Relaxed structures: P41212 TeO2(101) on P42/mnm MgF2(100)

1 cell of TeO2(101) on 3 of MgF2(100), with [010] along [010]; the film is strained by +1.2% and −4.0% in the plane and +1.6% along its normal. The learned potential PET-MAD placed the film on the substrate, for up to three pairs of terminations. DFT then relaxed up to 6 Å on each side of the interface, with the rest of the substrate held and the rest of the film rigid, and the same atoms of each slab alone.

The interface (48 F, 24 Mg, 40 O and 20 Te atoms), relaxed in r2SCAN+rVV10:
132
Lattice="0 4.5863 0 -9.08 0 0 0 0 53.76" pbc="T T F"
F -6.054 1.638 7.43
F -3.028 1.638 7.43
F -0.001 1.638 7.43
Mg -7.567 2.237 8.412
Mg -4.541 2.237 8.412
Mg -1.514 2.237 8.412
F -6.054 3.308 9.259
F -3.027 3.308 9.259
F 0 3.308 9.259
F -7.567 0.953 9.871
F -4.541 0.953 9.871
F -1.514 0.953 9.871
Mg -6.054 0.003 10.749
Mg -3.027 0.003 10.749
Mg -0.001 0.003 10.749
F -7.567 3.659 11.638
F -4.54 3.659 11.638
F -1.514 3.659 11.638
F -6.053 1.375 12.159
F -3.027 1.375 12.159
F 0 1.375 12.159
Mg -7.567 2.293 13.059
Mg -4.54 2.293 13.059
Mg -1.513 2.293 13.059
F -6.053 3.198 13.964
F -3.027 3.198 13.964
F 0 3.198 13.964
F -7.567 0.905 14.448
F -4.54 0.905 14.448
F -1.513 0.905 14.448
Mg -6.053 0 15.352
Mg -3.027 0 15.352
Mg 0 0 15.352
F -7.567 3.682 16.257
F -4.54 3.682 16.257
F -1.513 3.682 16.257
F -6.053 1.388 16.741
F -3.027 1.388 16.741
F 0 1.388 16.741
Mg -7.567 2.293 17.646
Mg -4.54 2.293 17.646
Mg -1.513 2.293 17.646
F -6.053 3.198 18.55
F -3.027 3.198 18.55
F 0 3.198 18.55
F -7.567 0.905 19.034
F -4.54 0.905 19.034
F -1.513 0.905 19.034
Mg -6.053 0 19.939
Mg -3.027 0 19.939
Mg 0 0 19.939
F -7.574 3.65 20.823
F -4.538 3.656 20.795
F -1.509 3.655 20.838
F -6.071 1.339 21.378
F -2.998 1.359 21.379
F -0.014 1.357 21.405
Mg -4.526 2.305 22.195
Mg -7.591 2.3 22.268
Mg -1.507 2.328 22.316
F -6.042 3.262 23.015
F -3.058 3.305 23.076
F -9.066 3.299 23.153
F -4.536 1.057 23.684
F -7.572 1.044 23.816
F -1.511 1.045 23.846
Mg -6.014 4.53 24.424
Mg -3.055 0.004 24.568
Mg -0.015 4.546 24.732
F -1.606 3.597 25.351
F -7.447 3.694 25.396
F -4.571 3.946 25.468
O -0.025 0.633 26.825
Te -7.29 1.366 27.158
O -5.187 1.997 27.275
O -2.705 0.661 27.425
Te -1.427 3.914 27.868
O -6.634 4.529 28.196
Te -4.142 1.47 28.718
O -7.999 2.301 28.701
O -2.939 2.914 28.986
O -0.784 4.51 29.548
O -5.417 2.831 29.929
Te -7.128 3.553 29.927
Te -1.169 1.299 31.132
O -2.939 0.679 31.247
O -7.62 2.025 31.314
O -5.568 0.321 31.772
Te -4.119 3.729 32.123
O -0.275 0.043 32.237
O -1.683 2.373 32.872
Te -6.916 1.438 32.966
O -5.481 2.62 33.307
O -3.511 4.306 33.824
O -8.074 2.95 33.897
Te -0.774 3.597 33.994
Te -3.8 1.277 35.25
O -5.608 0.748 35.403
O -1.094 2.079 35.438
O -8.167 0.33 35.906
O -2.845 0.043 36.344
Te -6.71 3.728 36.25
O -4.254 2.373 36.979
Te -0.407 1.438 37.073
O -8.052 2.62 37.414
O -6.082 4.306 37.931
O -1.564 2.95 38.004
Te -3.344 3.597 38.101
Te -6.37 1.277 39.358
O -8.179 0.748 39.51
O -3.664 2.079 39.545
O -1.658 0.33 40.013
Te -0.201 3.728 40.357
O -5.416 0.043 40.451
O -6.824 2.373 41.086
Te -2.977 1.438 41.18
O -1.526 2.626 41.535
O -8.577 4.327 42.018
O -4.135 3 42.11
Te -5.913 3.59 42.224
O -1.695 0.563 43.366
Te -9.054 1.272 43.404
O -6.329 2.114 43.736
O -4.124 0.702 44.319
O -8.204 0.005 44.625
Te -2.942 3.82 44.598
O -0.6 2.25 45.15
Te -5.662 1.646 45.457
O -4.459 3.057 45.828
O -1.903 4.371 46.062
Te -8.907 3.636 46.184
O -7.183 2.746 46.331

The strained slab of P41212 TeO2(101) alone (40 O and 20 Te atoms), relaxed in r2SCAN+rVV10:
60
Lattice="0 4.5863 0 -9.08 0 0 0 0 33.6" pbc="T T F"
O -9.022 0.48 7.154
Te -7.303 1.359 7.296
O -5.211 2.09 7.398
O -2.648 0.808 7.658
Te -1.461 3.974 8.018
O -6.545 4.564 8.322
O -7.998 2.338 8.826
Te -4.175 1.559 8.863
O -3.015 3.029 9.146
O -0.802 4.421 9.735
O -5.45 2.858 10.096
Te -7.154 3.589 10.061
Te -1.201 1.305 11.267
O -2.979 0.712 11.388
O -7.656 2.071 11.454
O -5.601 0.343 11.906
Te -4.149 3.751 12.257
O -0.301 0.062 12.371
O -1.709 2.391 13.006
Te -6.942 1.457 13.1
O -5.507 2.638 13.441
O -8.1 2.968 14.031
O -3.537 4.325 13.958
Te -0.8 3.615 14.128
Te -3.825 1.295 15.384
O -5.634 0.766 15.537
O -1.12 2.097 15.572
O -8.193 0.348 16.04
Te -6.736 3.746 16.384
O -2.871 0.062 16.478
O -4.279 2.391 17.113
Te -0.432 1.457 17.207
O -8.078 2.638 17.548
O -1.59 2.968 18.138
O -6.107 4.325 18.065
Te -3.37 3.615 18.235
Te -6.396 1.295 19.491
O -8.204 0.766 19.644
O -3.69 2.097 19.679
O -1.683 0.348 20.147
Te -0.227 3.746 20.491
O -5.442 0.062 20.585
O -6.85 2.391 21.22
Te -3.003 1.457 21.314
O -1.552 2.644 21.669
O -4.161 3.019 22.244
O -8.603 4.346 22.152
Te -5.939 3.608 22.358
O -1.721 0.581 23.5
Te 0 1.291 23.538
O -6.354 2.132 23.87
O -4.15 0.72 24.453
Te -2.968 3.838 24.732
O -8.23 0.023 24.759
O -0.626 2.268 25.284
Te -5.688 1.664 25.591
O -4.485 3.075 25.962
O -1.929 4.39 26.197
Te -8.933 3.655 26.318
O -7.208 2.764 26.465
